Relaxed structures: In0.6875Al0.3125As0.4375P0.5625/In0.5Al0.4375Ga0.0625As on In0.875Al0.125P(110)

Each layer is strained to the substrate's lattice, and an alloy is one quasirandom cell.

Bulk In0.5Al0.4375Ga0.0625As, strained in its (110) plane (7 Al, 16 As, 1 Ga and 8 In atoms), relaxed in r2SCAN+rVV10:
32
Lattice="8.2477 0 0 0 11.664 0 0 0 8.3323" pbc="T T T"
As 2.06 4.371 1.04
As 6.075 10.095 1.039
As 6.184 4.251 1.149
In 4.162 5.892 1.081
In 8.206 5.891 1.081
As 2.168 10.202 1.149
Al 4.156 11.61 1.071
In 8.212 11.618 1.078
As 4.238 1.335 3.126
As 0.001 7.516 3.125
As 8.144 1.45 3.241
In 2.101 2.868 3.162
Al 6.154 2.864 3.157
As 4.127 7.401 3.239
Al 2.096 8.808 3.156
Al 6.155 8.803 3.152
As 6.074 4.367 5.093
As 2.062 10.313 5.093
As 2.167 4.487 5.209
Al 4.16 5.888 5.175
In 8.208 5.891 5.171
As 6.183 10.205 5.202
Al 4.154 11.616 5.179
Al 8.216 11.62 5.179
As 0.002 1.337 7.185
As 4.23 7.286 7.187
As 4.126 1.224 7.291
In 2.101 2.869 7.254
In 6.15 2.869 7.254
As 8.142 7.4 7.292
In 2.096 8.811 7.254
Ga 6.149 8.797 7.254

A superlattice of the two layers (24 Al, 46 As, 2 Ga, 38 In and 18 P atoms), relaxed in r2SCAN:
128
Lattice="8.2477 0 0 0 11.664 0 0 0 33.154" pbc="T T T"
As 6.189 4.515 1.03
As 2.06 4.603 1.022
In 4.205 11.586 1.004
In 8.16 11.589 1.042
Al 4.165 5.914 1.104
Al 8.208 5.926 1.076
P 6.171 9.987 1.053
As 2.067 10.142 1.053
P 4.143 1.435 3.02
In 2.075 2.896 3.015
P 8.128 7.273 3.022
Al 6.17 8.643 3.042
P 8.225 1.46 3.062
In 6.166 2.942 3.133
P 4.256 7.184 3.146
In 2.086 8.589 3.134
P 6.178 10.043 4.983
As 2.174 4.465 5.088
In 8.171 5.792 5.099
P 2.071 10.154 5.135
In 4.157 11.603 5.065
In 8.215 11.588 5.085
P 6.07 4.363 5.246
Al 4.207 5.837 5.157
As 4.244 1.49 7.194
As 8.121 1.524 7.175
In 2.074 2.967 7.218
Al 6.163 3.005 7.187
P 4.149 7.115 7.19
In 2.133 8.666 7.178
In 6.134 8.71 7.177
As 8.242 7.205 7.282
As 6.179 4.448 9.201
As 2.068 4.575 9.29
Al 4.165 5.887 9.258
Al 8.208 5.86 9.309
As 2.072 10.171 9.292
In 4.205 11.641 9.326
In 8.157 11.636 9.295
P 6.167 10.046 9.357
P 8.121 7.249 11.232
P 8.229 1.482 11.329
In 2.077 2.91 11.304
P 4.258 7.166 11.309
Al 6.169 8.634 11.279
P 4.138 1.458 11.358
In 6.165 2.959 11.381
In 2.083 8.58 11.364
P 6.176 10.051 13.198
Al 4.207 5.844 13.341
In 8.165 5.802 13.34
In 8.213 11.576 13.318
As 2.173 4.474 13.376
P 2.067 10.152 13.368
In 4.154 11.588 13.366
P 6.063 4.356 13.525
P 4.143 7.189 15.309
As 8.13 1.492 15.414
In 2.096 2.892 15.449
Al 6.146 2.932 15.449
In 6.117 8.766 15.4
As 8.242 7.303 15.456
In 2.145 8.749 15.466
As 4.24 1.381 15.569
In 4.162 5.888 17.515
Al 4.163 0.021 17.624
In 8.211 0.022 17.589
As 6.168 4.206 17.556
As 2.068 4.366 17.586
In 8.198 5.846 17.598
As 6.071 10.177 17.629
As 2.175 10.255 17.622
Al 6.149 2.89 19.629
As 8.245 7.534 19.602
Al 2.096 8.839 19.626
As 4.235 1.365 19.686
In 2.103 2.887 19.711
As 4.127 7.414 19.688
Al 6.154 8.823 19.682
As 8.143 1.481 19.773
As 6.073 4.405 21.557
As 2.06 10.319 21.585
As 2.166 4.529 21.732
Al 4.159 5.925 21.656
In 8.208 5.928 21.668
As 6.184 10.215 21.733
Al 4.152 11.622 21.704
Al 8.215 11.634 21.694
As 0.003 1.362 23.693
In 6.151 2.901 23.719
As 4.233 7.3 23.692
In 2.095 8.819 23.748
As 4.126 1.253 23.792
In 2.101 2.899 23.768
As 8.141 7.413 23.806
Ga 6.151 8.812 23.782
As 2.06 4.393 25.893
In 4.16 5.919 25.938
In 8.205 5.914 25.937
As 6.074 10.113 25.896
Al 4.157 11.627 25.888
In 8.21 11.636 25.915
As 6.182 4.271 25.956
As 2.168 10.222 25.965
As 4.244 1.34 27.932
In 2.105 2.869 27.999
Al 6.154 2.876 27.957
As 0.001 7.554 27.977
Al 2.096 8.846 27.982
Al 6.155 8.836 28.021
As 8.141 1.457 28.085
As 4.125 7.436 28.106
As 6.074 4.416 29.856
As 2.061 10.327 29.932
As 2.167 4.522 30.016
In 8.209 5.913 30.01
Al 4.16 11.636 29.986
Al 8.212 11.645 30.039
Al 4.161 5.921 30.052
As 6.185 10.203 30.103
As 4.132 1.374 31.99
As 8.241 1.398 32.03
In 6.173 2.983 32.042
In 2.084 8.736 32.029
In 2.077 2.977 32.11
As 4.237 7.234 32.147
As 8.144 7.314 32.209
Ga 6.172 8.759 32.159
